Relaxed structures: Pnma NaMgF3(001) on P21/m PbTi3O7(100)

2 cells of NaMgF3(001) on 2 of PbTi3O7(100), with [010] along [010]; the film is strained by +0.8% and −1.5% in the plane and +0.5% along its normal. The learned potential PET-MAD placed the film on the substrate, for up to three pairs of terminations. DFT then relaxed up to 6 Å on each side of the interface, with the rest of the substrate held and the rest of the film rigid, and the same atoms of each slab alone.

The interface (84 F, 28 Mg, 28 Na, 84 O, 12 Pb and 36 Ti atoms), relaxed in r2SCAN+rVV10:
272
Lattice="7.6159 0 0 0 10.7219 0 0 0 51.2" pbc="T T F"
Pb 2.676 4.617 6.5
Pb 6.484 4.617 6.5
O 1.058 6.358 6.845
O 4.866 6.358 6.845
O 0.904 3.631 7.502
O 4.712 3.631 7.502
O 0.967 9.135 7.938
O 4.775 9.135 7.938
O 2.85 0.628 8.065
O 6.658 0.628 8.065
Ti 2.87 9.646 8.306
Ti 6.678 9.646 8.306
Ti 0.983 7.157 8.393
Ti 4.791 7.157 8.393
O 2.878 7.548 8.759
O 6.686 7.548 8.759
Ti 0.921 3.531 9.326
Ti 4.729 3.531 9.326
O 0.952 5.494 9.384
O 4.76 5.494 9.384
O 2.834 3.2 9.47
O 6.642 3.2 9.47
O 0.935 1.581 9.821
O 4.743 1.581 9.821
Ti 2.84 1.295 9.962
Ti 6.648 1.295 9.962
O 2.861 9.925 10.145
O 6.669 9.925 10.145
O 0.963 7.807 10.692
O 4.771 7.807 10.692
Ti 2.865 8.136 11.007
Ti 6.673 8.136 11.007
Ti 0.963 5.779 11.324
Ti 4.771 5.779 11.324
O 2.862 6.202 11.341
O 6.67 6.202 11.341
O 0.942 3.971 11.351
O 4.75 3.971 11.351
O 2.846 1.447 11.823
O 6.654 1.447 11.823
O 2.856 8.655 12.684
O 6.664 8.655 12.684
Pb 0.952 0.259 12.927
Pb 4.76 0.259 12.927
Pb 2.856 3.487 13.018
Pb 6.664 3.487 13.018
O 0.952 5.813 13.26
O 4.76 5.813 13.26
O 0.952 2.308 14.056
O 4.76 2.308 14.056
O 0.952 8.257 14.643
O 4.76 8.257 14.643
Ti 2.856 8.668 14.622
Ti 6.664 8.668 14.622
O 2.856 10.488 14.598
O 6.664 10.488 14.598
Ti 0.952 6.254 14.975
Ti 4.76 6.254 14.975
O 2.856 6.673 15.297
O 6.664 6.673 15.297
O 0.952 4.526 15.798
O 4.76 4.526 15.798
Ti 0.952 2.537 15.896
Ti 4.76 2.537 15.896
O 2.856 2.223 16.06
O 6.664 2.223 16.06
O 0.952 0.587 16.402
O 4.76 0.587 16.402
Ti 2.856 0.273 16.566
Ti 6.664 0.273 16.566
O 2.856 9.005 16.664
O 6.664 9.005 16.664
O 0.952 6.858 17.165
O 4.76 6.858 17.165
Ti 2.856 7.278 17.487
Ti 6.664 7.278 17.487
Ti 0.952 4.864 17.84
Ti 4.76 4.864 17.84
O 2.856 5.274 17.819
O 6.664 5.274 17.819
O 0.952 3.043 17.864
O 4.76 3.043 17.864
O 2.856 0.502 18.405
O 6.664 0.502 18.405
O 2.856 7.719 19.202
O 6.664 7.719 19.202
Pb 0.952 10.045 19.444
Pb 4.76 10.045 19.444
Pb 2.856 2.55 19.535
Pb 6.664 2.55 19.535
O 0.952 4.876 19.778
O 4.76 4.876 19.778
O 0.949 1.401 20.613
O 4.764 1.401 20.613
O 2.857 9.558 21.073
O 6.665 9.569 21.079
O 0.952 7.316 21.153
O 4.761 7.316 21.153
Ti 2.857 7.738 21.157
Ti 6.665 7.75 21.156
Ti 0.953 5.351 21.477
Ti 4.761 5.351 21.477
O 2.857 5.703 21.765
O 6.665 5.71 21.766
Ti 0.95 1.665 22.442
Ti 4.765 1.665 22.442
O 0.943 3.606 22.387
O 4.773 3.605 22.387
O 2.857 1.349 22.559
O 6.665 1.344 22.575
O 0.949 10.398 22.88
O 4.766 10.397 22.881
Ti 2.857 10.177 23
Ti 6.666 10.164 23.026
O 2.856 8.052 23.114
O 6.665 8.071 23.111
O 0.957 5.927 23.66
O 4.758 5.926 23.659
Ti 2.857 6.254 24.017
Ti 6.665 6.255 23.995
Ti 0.956 3.843 24.372
Ti 4.761 3.843 24.372
O 2.859 4.324 24.438
O 0.965 2.131 24.459
O 4.751 2.131 24.46
O 6.667 4.325 24.486
O 2.857 10.133 24.794
O 6.667 10.147 24.843
Pb 0.974 8.732 25.048
Pb 4.742 8.733 25.045
O 2.856 6.877 25.638
O 6.66 6.867 25.596
F 1.032 4.229 26.459
F 4.696 4.229 26.46
Na 6.679 0.095 27.162
F 6.678 2.534 27.244
F 1.164 9.793 27.159
F 4.584 9.791 27.159
Na 6.679 5.374 27.254
Na 2.867 5.512 27.463
Na 2.874 0.264 27.705
Mg 0.906 2.77 27.742
Mg 4.836 2.771 27.742
F 2.871 2.576 27.837
F 6.686 8.395 27.872
Mg 0.96 8.203 28.189
Mg 4.798 8.201 28.188
F 2.878 7.935 28.401
F 0.667 6.378 28.694
F 5.09 6.379 28.698
F 0.716 1.139 28.789
F 5.028 1.139 28.787
F 0.674 3.777 29.36
F 5.075 3.776 29.361
F 0.752 9.079 29.831
F 5.003 9.08 29.83
F 2.876 5.234 29.881
F 2.875 0.024 30.02
Na 6.684 2.588 30.44
Na 2.876 2.988 30.424
Mg 0.99 5.433 30.408
Mg 4.763 5.432 30.409
Mg 0.966 0.149 30.502
Mg 4.784 0.149 30.501
Na 6.684 7.841 30.528
Na 2.877 8.499 30.7
F 6.684 5.586 30.885
F 6.683 0.352 30.955
F 1.335 1.769 31.526
F 4.415 1.768 31.526
F 1.336 7.042 31.541
F 4.417 7.042 31.541
F 1.342 4.412 32.055
F 4.412 4.412 32.056
F 1.344 9.843 32.183
F 4.408 9.841 32.182
F 6.683 2.984 32.646
F 6.683 8.345 32.646
Na 2.877 0.422 33.08
Mg 0.973 2.823 33.15
Na 2.877 5.783 33.08
Mg 0.973 8.183 33.15
Mg 4.78 2.822 33.15
Na 6.684 5.22 33.222
Mg 4.78 8.183 33.15
Na 6.684 10.58 33.222
F 2.878 2.663 33.654
F 2.878 8.024 33.654
F 0.591 1.221 34.206
F 5.164 1.221 34.207
F 0.591 6.582 34.206
F 5.164 6.582 34.207
F 0.593 3.901 34.742
F 5.16 3.901 34.743
F 0.593 9.262 34.742
F 5.16 9.261 34.743
F 2.877 5.346 35.295
F 2.877 10.707 35.295
Na 6.686 2.54 35.727
Na 6.686 7.901 35.727
Mg 0.972 0.142 35.799
Mg 4.781 0.141 35.798
Mg 0.972 5.503 35.799
Mg 4.781 5.502 35.798
Na 2.878 3.104 35.868
Na 2.878 8.465 35.868
F 6.683 0.299 36.303
F 6.683 5.66 36.303
F 1.35 1.744 36.853
F 4.397 1.74 36.856
F 1.35 7.105 36.853
F 4.397 7.101 36.856
F 1.351 4.424 37.39
F 4.396 4.421 37.388
F 1.351 9.785 37.39
F 4.396 9.782 37.388
F 6.683 2.984 37.941
F 6.683 8.345 37.941
Na 2.877 0.422 38.375
Mg 0.973 2.823 38.445
Mg 4.78 2.822 38.446
Na 2.877 5.783 38.375
Mg 0.973 8.183 38.445
Mg 4.78 8.183 38.446
Na 6.684 5.22 38.518
Na 6.684 10.58 38.518
F 2.878 2.663 38.949
F 2.878 8.024 38.949
F 0.591 1.221 39.501
F 5.164 1.221 39.503
F 0.591 6.582 39.501
F 5.164 6.582 39.503
F 0.595 3.924 40.046
F 5.155 3.922 40.047
F 0.595 9.285 40.046
F 5.155 9.283 40.047
F 2.877 5.355 40.651
F 2.877 10.716 40.651
Mg 0.971 0.162 41.13
Mg 4.784 0.162 41.13
Na 6.685 2.597 41.067
Na 2.877 3.118 41.118
Mg 0.971 5.523 41.13
Mg 4.784 5.523 41.13
Na 6.685 7.958 41.067
Na 2.877 8.479 41.118
F 6.685 0.349 41.634
F 6.685 5.71 41.634
F 1.277 1.859 42.054
F 4.474 1.857 42.056
F 1.277 7.22 42.054
F 4.474 7.218 42.056
F 1.244 4.456 42.775
F 4.51 4.456 42.774
F 1.244 9.817 42.775
F 4.51 9.817 42.774
Mg 1.036 2.745 43.73
Mg 4.72 2.746 43.73
F 6.686 3.111 43.732
Mg 1.036 8.106 43.73
Mg 4.72 8.107 43.73
F 6.686 8.471 43.732
Na 6.685 0.118 43.898
Na 6.685 5.479 43.898
Na 2.877 0.137 44.168
Na 2.877 5.498 44.168
F 2.877 3.087 44.33
F 2.877 8.447 44.33
F 0.892 1.13 44.697
F 4.863 1.131 44.697
F 0.892 6.491 44.697
F 4.863 6.492 44.697

The strained slab of Pnma NaMgF3(001) alone (84 F, 28 Mg and 28 Na atoms), relaxed in r2SCAN+rVV10:
140
Lattice="7.6159 0 0 0 10.7219 0 0 0 32" pbc="T T F"
F 1.053 4.546 7.107
F 4.71 4.547 7.109
F 1.058 9.906 7.109
F 4.707 9.905 7.109
F 6.689 2.586 7.462
F 6.69 7.95 7.463
Na 6.69 0.174 7.64
Na 6.69 5.543 7.635
Na 2.882 0.194 7.889
Na 2.881 5.549 7.888
F 2.882 2.569 8.079
Mg 0.913 2.925 8.057
Mg 4.851 2.925 8.057
F 2.882 7.921 8.075
Mg 0.915 8.285 8.058
Mg 4.849 8.284 8.058
F 0.701 1.223 9.03
F 5.061 1.222 9.029
F 0.698 6.584 9.032
F 5.066 6.583 9.032
F 0.667 3.814 9.737
F 5.096 3.812 9.739
F 0.667 9.175 9.738
F 5.095 9.174 9.738
F 2.882 5.316 10.163
F 2.882 10.678 10.164
Mg 0.979 0.146 10.667
Mg 4.785 0.146 10.667
Na 6.692 2.55 10.676
Na 2.883 3.064 10.715
Mg 0.98 5.507 10.668
Mg 4.785 5.506 10.668
Na 6.69 7.909 10.674
Na 2.884 8.43 10.727
F 6.69 0.319 11.148
F 6.69 5.679 11.151
F 4.407 1.749 11.745
F 1.356 1.751 11.744
F 1.357 7.112 11.745
F 4.407 7.11 11.746
F 1.348 4.455 12.303
F 4.417 4.454 12.303
F 1.349 9.816 12.303
F 4.415 9.815 12.302
F 6.689 3.002 12.847
F 6.689 8.363 12.847
Na 2.884 0.44 13.28
Na 2.884 5.801 13.28
Mg 0.979 2.841 13.351
Mg 4.787 2.84 13.351
Na 6.69 5.238 13.423
Mg 0.979 8.201 13.351
Mg 4.787 8.201 13.351
Na 6.69 10.598 13.423
F 2.884 2.681 13.855
F 2.884 8.042 13.855
F 0.597 1.239 14.407
F 5.17 1.239 14.408
F 0.597 6.6 14.407
F 5.17 6.6 14.408
F 0.599 3.919 14.943
F 5.166 3.919 14.943
F 0.599 9.28 14.943
F 5.166 9.28 14.943
F 2.884 0.004 15.496
F 2.884 5.365 15.496
Na 6.692 2.558 15.928
Na 6.692 7.919 15.928
Mg 0.978 0.16 15.999
Mg 4.787 0.159 15.999
Mg 0.978 5.521 15.999
Mg 4.787 5.52 15.999
Na 2.885 3.122 16.069
Na 2.885 8.483 16.069
F 6.689 0.318 16.504
F 6.689 5.679 16.504
F 1.356 1.762 17.054
F 4.403 1.758 17.057
F 1.356 7.123 17.054
F 4.403 7.119 17.057
F 1.357 4.442 17.591
F 4.403 4.439 17.589
F 1.357 9.803 17.591
F 4.403 9.8 17.589
F 6.689 3.002 18.142
F 6.689 8.363 18.142
Na 2.884 0.44 18.576
Mg 0.979 2.841 18.646
Mg 4.787 2.84 18.646
Na 2.884 5.801 18.576
Mg 0.979 8.201 18.646
Mg 4.787 8.201 18.646
Na 6.69 5.238 18.719
Na 6.69 10.598 18.719
F 2.884 2.681 19.15
F 2.884 8.042 19.15
F 0.597 1.239 19.702
F 5.17 1.239 19.703
F 0.597 6.6 19.702
F 5.17 6.6 19.703
F 0.602 3.942 20.247
F 5.161 3.941 20.248
F 0.602 9.303 20.247
F 5.161 9.302 20.248
F 2.884 0.012 20.852
F 2.884 5.373 20.852
Mg 0.978 0.18 21.331
Mg 4.79 0.18 21.331
Na 6.691 2.615 21.268
Na 2.884 3.136 21.318
Mg 0.978 5.541 21.331
Mg 4.79 5.541 21.331
Na 6.691 7.976 21.268
Na 2.884 8.497 21.318
F 6.691 0.368 21.834
F 6.691 5.729 21.834
F 1.283 1.878 22.255
F 4.48 1.876 22.257
F 1.283 7.239 22.255
F 4.48 7.237 22.257
F 1.25 4.474 22.976
F 4.516 4.474 22.975
F 1.25 9.835 22.976
F 4.516 9.835 22.975
Mg 1.042 2.763 23.93
Mg 4.726 2.764 23.931
F 6.692 3.129 23.932
Mg 1.042 8.124 23.93
Mg 4.726 8.125 23.931
F 6.692 8.489 23.932
Na 6.691 0.136 24.099
Na 6.691 5.497 24.099
Na 2.883 0.155 24.369
Na 2.883 5.516 24.369
F 2.884 3.105 24.531
F 2.884 8.466 24.531
F 0.899 1.148 24.897
F 4.87 1.149 24.898
F 0.899 6.509 24.897
F 4.87 6.51 24.898
